Relaxed surfaces of SrBiO3 (R-3)

Miller indices refer to the conventional cell with roughly a = 6.1 Å, c = 14.6 Å. A slab's termination, or an adsorbate's site, needn't be the most stable one. Unless it was free, the lattice is the bulk crystal's, which may come from another functional.

A (11-20) slab (8 Bi, 24 O and 8 Sr atoms), relaxed in r2SCAN with the first 16 atoms held:
40
Lattice="6.0005 0 0 -0.2105 8.5576 0 0 0 27.2781" pbc="T T F"
O 5.747 6.517 11.545
Bi 0 0 12.113
Sr 2.808 2.038 12.113
Bi -0.105 4.279 12.113
Sr 2.982 6.52 12.113
O 0.043 2.04 12.68
O 1.554 8.226 13.237
O 4.082 4.743 13.473
O 4.603 8.093 13.805
O 1.131 4.61 14.041
O 2.852 2.238 14.598
Bi 3 0 15.165
Sr 0.087 2.241 15.165
Bi 2.895 4.279 15.165
Sr 5.703 6.317 15.165
O 2.938 6.319 15.733
O 5.25 0.054 8.2
O 1.264 4.554 8.159
Sr 0.273 2.148 8.882
O 2.86 2.243 8.926
Bi 3.356 0.044 8.984
Sr -0.092 6.461 9.103
Bi 2.925 4.302 9.266
O 3.3 6.353 9.514
O 4.911 4.047 9.841
O 1.199 0.483 10.523
O 4.13 0.262 11.001
O 2.026 4.197 11.13
O 0.869 0.082 16.148
O 4.766 4.017 16.277
O 1.696 3.795 16.755
O 3.984 0.231 17.437
O 5.385 6.483 17.764
Bi 5.76 8.534 18.013
Sr 2.777 6.376 18.175
Bi 5.54 4.235 18.294
O 0.035 2.036 18.352
Sr 2.622 2.131 18.396
O 3.645 4.225 19.078
O 1.42 8.282 19.119

A (02-27) slab (28 Bi, 84 O and 28 Sr atoms), relaxed in r2SCAN with the first 54 atoms held:
140
Lattice="12.2098 0 0 3.0525 15.7009 0 0 0 26.8468" pbc="T T F"
O 7.229 10.8 11.294
O 13.334 10.8 11.294
O 0.568 2.724 11.472
O 6.673 2.724 11.472
Sr 3.052 2.712 11.677
Sr 9.157 2.712 11.677
O 4.413 10.028 11.903
O 10.518 10.028 11.903
Bi 3.052 11.899 11.95
Bi 9.157 11.899 11.95
O 7.797 13.77 11.998
O 13.902 13.77 11.998
Sr 6.105 5.385 12.223
Sr 12.21 5.385 12.223
O 2.485 5.373 12.428
O 8.59 5.373 12.428
O 4.98 12.998 12.606
O 11.085 12.998 12.606
Bi 6.105 14.786 12.768
Bi 12.21 14.786 12.768
O 4.177 0.873 12.93
O 10.282 0.873 12.93
O 6.673 8.497 13.107
O 12.778 8.497 13.107
Sr 3.052 8.485 13.312
Sr 9.157 8.485 13.312
O 1.36 0.1 13.538
O 7.465 0.1 13.538
Bi 6.105 1.971 13.585
Bi 12.21 1.971 13.585
O 4.745 3.843 13.633
O 10.849 3.843 13.633
Sr 6.105 11.158 13.859
Sr 12.21 11.158 13.859
O 2.485 11.146 14.063
O 8.59 11.146 14.063
O 1.928 3.07 14.241
O 8.033 3.07 14.241
Bi 3.052 4.858 14.403
Bi 9.157 4.858 14.403
O 4.177 6.646 14.565
O 10.282 6.646 14.565
O 6.673 14.271 14.743
O 12.778 14.271 14.743
Sr 3.052 14.259 14.947
Sr 9.157 14.259 14.947
O 1.36 5.874 15.173
O 7.465 5.874 15.173
Bi 6.105 7.745 15.221
Bi 12.21 7.745 15.221
O 4.745 9.616 15.268
O 10.849 9.616 15.268
Sr 3.052 1.231 15.494
Sr 9.157 1.231 15.494
O 2.559 11.19 7.327
Bi 9.247 13.079 7.895
O 4.998 13.834 7.913
Bi 3.26 12.857 8.125
O 11 14.048 8.237
O 3.516 6.945 8.561
O 9.548 6.939 8.567
Bi 9.079 0.262 8.728
Sr 11.955 6.721 8.741
Bi 3.044 0.258 8.763
Sr 5.915 6.771 8.76
O 14.084 14.043 8.989
O 7.964 14.218 9.023
O 1.252 1.326 9.087
O 7.356 1.371 9.074
Sr 3.245 9.447 9.149
O 11.898 9.131 9.172
O 5.788 9.167 9.163
Bi 6.025 3.04 9.474
Bi 12.136 2.985 9.465
Sr 9.424 9.337 9.482
O 9.679 11.803 9.504
O 7.339 5.097 9.845
O 3.879 11.877 9.812
O 4.413 1.554 9.868
O 10.557 1.571 9.886
O 1.245 5.184 9.869
Sr 12.152 12.667 10.044
Sr 6.216 12.705 10.099
O 10.515 4.555 10.344
O 4.4 4.541 10.376
Bi 3.024 6.11 10.38
Bi 9.101 6.061 10.383
O 5.519 15.089 10.655
O 11.67 15.136 10.688
O 7.954 7.833 10.778
O 1.957 7.939 10.765
Sr 9.125 15.573 10.76
Sr 15.188 15.575 10.783
O 4.847 7.203 11.133
O 10.915 7.243 11.108
Bi 6.109 9.005 11.186
Bi 12.286 8.986 11.181
O 5.741 0.927 15.575
O 11.767 1 15.626
O 1.848 8.933 15.942
O 7.988 8.909 15.92
Bi 3.027 10.669 15.99
Bi 9.137 10.66 15.996
O 4.305 12.42 16.055
O 10.405 12.385 16.05
O 7.221 11.703 16.314
O 13.319 11.68 16.31
O 9.838 4.512 16.379
O 3.647 4.597 16.48
Sr 6.086 4.313 16.584
Bi 6.182 13.524 16.817
Bi 12.33 13.501 16.83
O 10.905 14.969 16.924
O 4.843 15.093 16.892
Sr 3.175 7.074 17.083
Sr 9.076 6.944 17.17
O 11.56 7.524 17.246
O 7.582 2.447 17.257
Sr 12.215 5.007 17.344
O 5.606 7.602 17.27
O 7.976 14.414 17.326
O 14.13 14.377 17.319
O 1.274 2.746 17.399
O 4.505 2.276 17.502
Bi 6.045 0.893 17.65
Bi 12.146 1.01 17.662
Sr 11.993 10.034 17.706
Sr 5.922 10.077 17.707
O 10.194 1.881 17.776
O 3.418 10.441 17.996
O 9.494 10.453 18.013
Bi 9.11 3.636 18.162
O 7.708 5.109 18.266
Bi 2.903 3.696 18.396
Sr 9.523 12.886 18.448
O 2.014 5.578 18.507
Sr 3.37 12.848 18.496
O 11.9 12.523 18.592
O 5.75 12.579 18.591
O 10.571 4.562 19.135

A (10-14) slab (8 Bi, 24 O and 8 Sr atoms), relaxed in r2SCAN with the first 16 atoms held:
40
Lattice="6.1049 0 0 0 8.5602 0 0 0 26.8852" pbc="T T F"
Sr 3.052 6.175 11.801
O 0.568 6.374 11.85
Bi 0 4.132 11.943
Bi 0 8.413 11.943
O 5.537 1.891 12.036
Sr 3.052 2.09 12.085
O 1.692 0.287 13.141
O 4.177 4.433 13.186
O 1.36 3.624 13.744
O 4.98 8.038 13.699
Sr 0 1.821 14.8
O 3.62 2.02 14.849
Bi 3.052 4.059 14.942
Bi 3.052 8.339 14.942
O 2.485 6.097 15.035
Sr 0 6.297 15.084
O 1.428 3.779 7.936
O 5.306 8.359 8.054
Bi 3.415 8.43 8.841
Sr 0.049 1.973 8.993
Bi 3.044 4.081 9.072
O 2.78 6.172 9.141
Sr 0.286 6.454 9.074
O 3.66 2.07 9.31
O 4.986 4.458 9.801
O 1.168 0.17 10.276
O 4.293 8.046 10.789
O 2.041 3.954 10.877
O 1.012 8.517 16.008
O 4.864 4.426 16.096
O 1.885 3.741 16.609
O 4.171 8.013 17.084
O 5.498 1.841 17.575
O 0.272 6.3 17.745
Sr 2.767 6.017 17.811
Bi 0.009 8.391 17.813
Sr 3.003 1.938 17.892
Bi 5.742 4.041 18.044
O 3.851 4.112 18.832
O 1.624 0.132 18.949

A (12-35) slab (14 Bi, 42 O and 14 Sr atoms), relaxed in r2SCAN with the first 26 atoms held:
70
Lattice="6.0005 0 0 -2.895 15.8507 0 0 0 26.8144" pbc="T T F"
O 4.447 3.303 11.277
Sr 0.124 11.732 11.585
O 3.359 11.185 11.736
Bi 0.211 2.31 11.9
O 0.168 9.286 12.063
Sr 3.403 8.738 12.214
O 1.975 1.317 12.522
O -1.498 13.786 12.644
Bi 0.316 15.222 12.724
O 5.024 0.806 12.804
O 1.552 13.276 12.925
Sr 0.124 5.854 13.233
O 3.359 5.307 13.384
Bi 3.316 12.283 13.548
O 0.168 3.407 13.711
Sr 3.403 2.86 13.862
O -0.92 11.289 14.17
O 4.503 7.908 14.292
Bi 0.316 9.343 14.372
O 2.129 10.779 14.452
O 1.552 7.397 14.573
Sr -2.771 15.827 14.881
O 0.464 15.279 15.032
Bi 3.316 6.404 15.196
O 3.273 13.38 15.359
Sr 0.508 12.833 15.51
O 4.13 1.233 7.815
O 1.102 2.752 7.909
Bi 0.07 1.063 8.073
O -2.066 15.064 8.114
O 0.481 7.077 8.528
Sr 2.943 7.532 8.567
Bi 0.165 13.974 8.743
Sr -0.015 4.771 9.046
O 3.514 5.206 8.985
Bi 3.145 11.178 9.521
O 1.606 9.603 9.553
Sr 2.895 1.926 9.817
O -1.597 9.108 9.784
O 1.657 12.742 9.783
O -1.226 12.852 9.782
O 0.346 1.082 10.146
Bi 0.211 8.186 10.251
O 0.472 15.304 10.328
Sr 3.133 14.52 10.716
O 1.336 3.83 10.98
O 1.962 7.112 11.026
Bi 3.205 5.262 11.071
O -0.976 6.622 11.182
O 2.2 4.486 15.738
O -0.747 5.274 15.726
O 1.546 1.688 15.939
O 4.604 2.213 15.916
Bi 0.388 3.483 15.874
Sr 3.427 9.916 16.517
O -0.202 9.295 16.682
Bi 3.319 0.556 16.839
O 3.236 6.72 17.188
Sr 0.742 7.115 17.209
O -1.103 11.863 17.238
O 1.838 11.755 17.346
O 2.213 15.55 17.302
O -1.038 15.118 17.532
Bi 3.476 13.313 17.551
Sr 3.675 4.056 17.675
O 0.184 3.648 17.933
O 1.961 8.964 18.277
Sr 0.59 1.266 18.439
Bi 0.533 10.451 18.368
O 3.059 1.82 18.456

A (12-35) slab (28 Bi, 84 O and 28 Sr atoms), relaxed in r2SCAN with the first 52 atoms held:
140
Lattice="12.0011 0 0 -2.895 15.8507 0 0 0 26.9358" pbc="T T F"
O 4.447 3.303 11.399
O 10.447 3.303 11.399
Sr 0.124 11.732 11.707
Sr 6.124 11.732 11.707
O 3.359 11.185 11.858
O 9.36 11.185 11.858
Bi 0.211 2.31 12.021
Bi 6.211 2.31 12.021
O 0.168 9.286 12.185
O 6.168 9.286 12.185
Sr 3.403 8.738 12.336
Sr 9.404 8.738 12.336
O 1.975 1.317 12.644
O 7.976 1.317 12.644
O -1.498 13.786 12.765
O 4.503 13.786 12.765
Bi 0.316 15.222 12.845
Bi 6.316 15.222 12.845
O 5.024 0.806 12.925
O 11.025 0.806 12.925
O 1.552 13.276 13.047
O 7.552 13.276 13.047
Sr 0.124 5.854 13.355
Sr 6.124 5.854 13.355
O 3.359 5.307 13.506
O 9.36 5.307 13.506
Bi 3.316 12.283 13.669
Bi 9.317 12.283 13.669
O 0.168 3.407 13.833
O 6.168 3.407 13.833
Sr 3.403 2.86 13.984
Sr 9.404 2.86 13.984
O -0.92 11.289 14.292
O 5.081 11.289 14.292
O 4.503 7.908 14.413
O 10.504 7.908 14.413
Bi 0.316 9.343 14.493
Bi 6.316 9.343 14.493
O 2.129 10.779 14.573
O 8.13 10.779 14.573
O 1.552 7.397 14.695
O 7.552 7.397 14.695
Sr -2.771 15.827 15.003
Sr 3.229 15.827 15.003
O 0.464 15.279 15.154
O 6.465 15.279 15.154
Bi 3.316 6.404 15.317
Bi 9.317 6.404 15.317
O 3.273 13.38 15.481
O 9.274 13.38 15.481
Sr 0.508 12.833 15.632
Sr 6.509 12.833 15.632
O 4.154 0.896 7.837
O 7.109 2.738 7.959
Bi 6.083 1.049 8.141
O 1.47 2.66 8.073
Bi 0.076 1.194 8.173
O 10.639 2.633 8.158
O 4.163 15.16 8.219
O -1.488 15.449 8.454
Sr 8.962 7.577 8.627
O 7.669 15.695 8.558
O 0.506 6.924 8.702
O 6.52 7.015 8.691
Sr 2.949 7.464 8.74
Bi 0.187 14.037 8.824
Bi 6.193 13.969 8.823
Sr -0.052 4.526 9.026
Sr 6.057 4.709 9.171
O 3.532 5.132 9.243
O 9.421 5.308 9.15
Bi 3.168 11.2 9.638
Sr 9.034 1.795 9.749
O 7.691 9.497 9.747
Bi 9.172 11.218 9.665
O 1.694 9.383 9.799
O -1.22 12.838 9.85
Sr 2.935 1.74 9.851
O 4.446 9.023 9.924
O -1.546 9.08 9.885
O 1.707 12.684 9.932
O 4.745 12.671 9.867
O 7.692 12.752 9.934
O 6.158 1.154 10.235
O 0.391 1.216 10.3
Bi 0.195 8.081 10.38
Bi 6.237 8.142 10.397
O 0.579 15.199 10.542
O 6.05 15.139 10.583
Sr 9.186 14.617 10.651
Sr 3.245 14.521 10.782
O 7.383 3.797 11.055
O 1.437 3.965 11.25
Bi 9.185 5.223 11.194
Bi 3.222 5.199 11.265
O 1.971 6.917 11.309
O 7.842 6.985 11.342
O 4.934 6.533 11.356
O -1.068 6.67 11.396
O -0.861 5.185 15.801
Bi 0.363 3.447 15.996
O 2.113 4.662 15.993
O 5.019 5.382 16.045
O 1.499 1.687 16.123
O 4.42 2.138 16.111
O 10.578 2.18 16.092
O 7.635 1.625 16.244
Bi 6.367 3.523 16.173
O 8.139 4.878 16.314
Sr 3.486 9.839 16.458
Sr 9.434 9.756 16.69
O 5.85 9.255 16.836
Bi 3.336 0.508 16.981
Bi 9.298 0.461 16.983
Sr 0.473 6.857 17.09
O 2.932 7.302 17.149
O 9.523 7.198 17.158
O 0.018 9.187 17.247
O 4.896 11.802 17.309
Sr 6.888 7.097 17.364
O -1.066 11.79 17.425
O 8.227 15.422 17.415
O 1.864 11.53 17.506
O 7.853 11.718 17.457
O 2.248 15.516 17.462
O -1.032 15.009 17.623
Bi 3.529 13.297 17.669
Bi 9.393 13.369 17.653
O 5.031 14.937 17.753
Sr 3.601 3.858 17.883
Sr 9.68 3.85 17.878
O 0.175 3.671 18.074
O 6.033 3.517 18.307
Sr 0.546 1.229 18.544
O 7.969 8.984 18.527
Bi 6.521 10.454 18.502
Bi 0.312 10.73 18.556
Sr 6.625 1.195 18.654
O 9.188 1.641 18.692
O 2.963 1.67 18.668

A (10-11) slab (12 Bi, 36 O and 12 Sr atoms), relaxed in r2SCAN with the first 22 atoms held:
60
Lattice="6.1049 0 0 0 10.3323 0 0 0 30.3096" pbc="T T F"
Bi 3.052 5.044 12.67
Bi 0 10.21 12.67
O 4.177 0.845 13.508
O 1.124 6.011 13.508
O 2.485 3.273 14.047
Sr 0 3.464 13.971
O 5.537 8.439 14.047
Sr 3.052 8.63 13.971
O 1.36 0.509 14.432
O 4.413 5.675 14.432
Bi 3.052 1.559 15.155
Bi 0 6.725 15.155
O 4.745 2.609 15.878
O 1.692 7.775 15.878
Sr 3.052 4.82 16.338
O 0.568 5.011 16.263
Sr 0 9.987 16.338
O 3.62 10.177 16.263
O 1.928 2.273 16.802
O 4.98 7.439 16.802
Bi 0 3.24 17.64
Bi 3.052 8.406 17.64
Bi 0.22 6.745 7.847
O 5.236 8.171 8.83
O 1.609 2.699 8.97
O 1.94 6.871 9.028
Sr 0.049 0.22 9.11
O 5.604 5.234 9.059
O 2.444 9.968 9.075
Sr 3.203 4.586 9.234
O 4.667 2.337 9.26
Bi 3.175 8.423 10.127
Bi 0.103 3.317 10.182
Sr 3.124 1.467 11.03
O 4.608 9.725 10.998
O 1.536 4.554 11.116
O 3.794 6.756 11.178
Sr 0.172 6.744 11.313
O 0.61 1.622 11.388
O 4.76 3.905 11.645
O 1.741 8.766 11.676
O 1.312 9.851 18.634
O 4.397 4.379 18.665
O 2.443 6.662 18.921
Sr 2.881 1.54 18.997
O 5.364 1.528 19.132
O 1.516 3.73 19.194
Sr 6.033 6.817 19.279
O 4.55 8.892 19.311
Bi 2.95 4.967 20.127
Bi 5.983 10.194 20.182
O 4.49 5.947 21.05
Sr 5.955 3.698 21.076
Sr 3.003 8.064 21.199
O 0.608 8.649 21.234
O 1.113 1.414 21.281
O 3.553 3.05 21.251
O 1.443 5.585 21.34
O 3.922 0.113 21.479
Bi 2.833 1.539 22.462

A (10-17) slab (12 Bi, 36 O and 12 Sr atoms), relaxed in r2SCAN with the first 21 atoms held:
60
Lattice="6.1049 0 0 -3.0525 13.2578 0 0 0 27.6418" pbc="T T F"
Bi 3.052 11.757 11.884
O 1.124 7.6 12.195
O 5.537 0.464 12.436
Sr 3.052 0.647 12.529
O 4.413 6.685 12.556
Bi 0 2.668 12.853
O -1.36 11.91 13.15
Sr 3.052 4.69 13.176
O 0.568 4.872 13.269
O 1.928 10.995 13.51
Bi 0 6.837 13.821
O 4.177 2.68 14.132
O -0.568 8.802 14.373
O 1.36 1.765 14.492
Sr 3.052 8.985 14.466
Bi 0 11.006 14.789
O 1.692 6.99 15.086
Sr 3.052 13.028 15.113
O 0.568 13.211 15.206
O -1.124 6.075 15.446
Bi 3.052 1.918 15.758
Bi 0.008 8.184 8.04
O 2.088 12.725 8.088
O -0.668 10.024 8.588
Sr 3.09 10.651 8.83
Bi 0.198 12.555 8.906
O 0.84 3.398 9.103
O 1.739 8.511 9.143
Sr -0.207 1.277 9.634
O -0.986 7.314 9.638
Bi 2.768 3.345 9.809
O 3.408 1.14 9.926
O -1.956 12.467 10.309
O 1.22 11.599 10.627
Sr 0.024 5.312 10.651
O 2.508 5.371 10.727
Bi 3.046 7.465 10.836
Sr -0.05 9.557 11.18
O 4.81 3.323 11.376
O 3.545 9.782 11.362
O 1.842 2.704 11.729
O -1.877 10.957 15.932
O 2.566 3.97 16.296
O 1.283 10.374 16.321
Sr 0.088 4.371 16.802
Bi 3.117 6.162 16.768
O 4.97 2.11 16.858
O 3.656 8.212 16.881
Sr 0.096 8.221 17.104
O 1.997 1.147 17.468
O 1.398 6.236 17.818
Bi 3.451 10.255 17.821
O 2.872 12.588 17.824
Sr 0.34 12.33 18.042
O 4.321 5.305 18.145
Bi -0.062 1.29 18.457
O -0.74 10.222 18.527
Sr 3.123 3.251 18.896
O 0.657 3.073 19.052
O 4.314 1.104 19.497

A (2-1-13) slab (16 Bi, 48 O and 16 Sr atoms), relaxed in r2SCAN with the first 34 atoms held:
80
Lattice="10.5141 0 0 -3.3044 11.5372 0 0 0 25.7373" pbc="T T F"
O 9.09 2.778 11.081
O 7.437 8.546 11.081
O 5.414 0.535 11.281
O 3.762 6.304 11.281
O 4.053 3.215 11.401
O 2.401 8.984 11.401
Bi 3.425 1.2 11.576
Bi 1.772 6.968 11.576
O 1.144 4.953 11.752
O -0.508 10.722 11.752
O 1.435 1.865 11.872
O -0.217 7.633 11.872
O 6.622 5.391 12.072
O 4.969 11.159 12.072
Sr 7.019 2.139 12.314
Sr 5.367 7.907 12.314
Bi -0.06 3.323 12.869
Bi -1.712 9.091 12.869
Sr 3.375 4.507 13.423
Sr 1.723 10.275 13.423
O 3.772 1.255 13.665
O 2.12 7.023 13.665
O 8.959 4.781 13.865
O 7.307 10.549 13.865
O 9.25 1.692 13.985
O 7.598 7.461 13.985
Bi 6.969 5.446 14.161
Bi 5.317 11.214 14.161
O 6.341 3.43 14.337
O 4.689 9.199 14.337
O 6.632 0.342 14.456
O 4.98 6.11 14.456
O 1.304 3.868 14.656
O -0.348 9.636 14.656
Bi 0.068 6.387 7.966
Sr 5.393 1.423 8.737
O 3.832 4.666 8.793
Sr 3.886 7.179 8.775
O 2.248 10.471 8.786
O 0.16 1.867 8.87
O -1.322 7.578 8.855
Bi 8.849 2.706 8.986
Bi 7.162 8.63 8.992
O -2.285 10.34 9.009
O -0.478 4.78 9.071
O 1.511 7.078 9.326
O 7.783 0.689 9.443
O 6.147 6.365 9.515
O 3.173 1.182 9.557
Sr 0.01 9.724 9.615
Sr 1.797 3.424 9.7
O 4.939 9.118 9.842
O 6.51 3.245 9.912
Bi 5.209 4.723 10.324
Bi 3.585 10.578 10.335
Sr -0.045 0.235 10.63
Sr 8.651 6.008 10.863
Sr 0.091 6.406 14.874
Sr 1.577 0.642 15.108
Bi 5.157 1.836 15.403
Bi 3.533 7.691 15.413
O 2.232 9.169 15.825
O 3.803 3.296 15.895
Sr 6.944 8.99 16.037
Sr 8.731 2.69 16.122
O 2.594 6.049 16.222
O 5.568 11.232 16.18
O 4.263 0.188 16.294
O 7.231 5.336 16.411
O 0.513 2.074 16.729
Bi 1.58 3.784 16.745
O -1.294 7.634 16.667
Bi -0.107 9.708 16.752
O -0.45 4.836 16.882
O 4.91 7.748 16.944
O -1.932 10.547 16.868
O 6.494 1.943 16.951
Sr 4.856 5.235 16.962
Sr 3.349 10.991 17
Bi 8.674 6.027 17.771
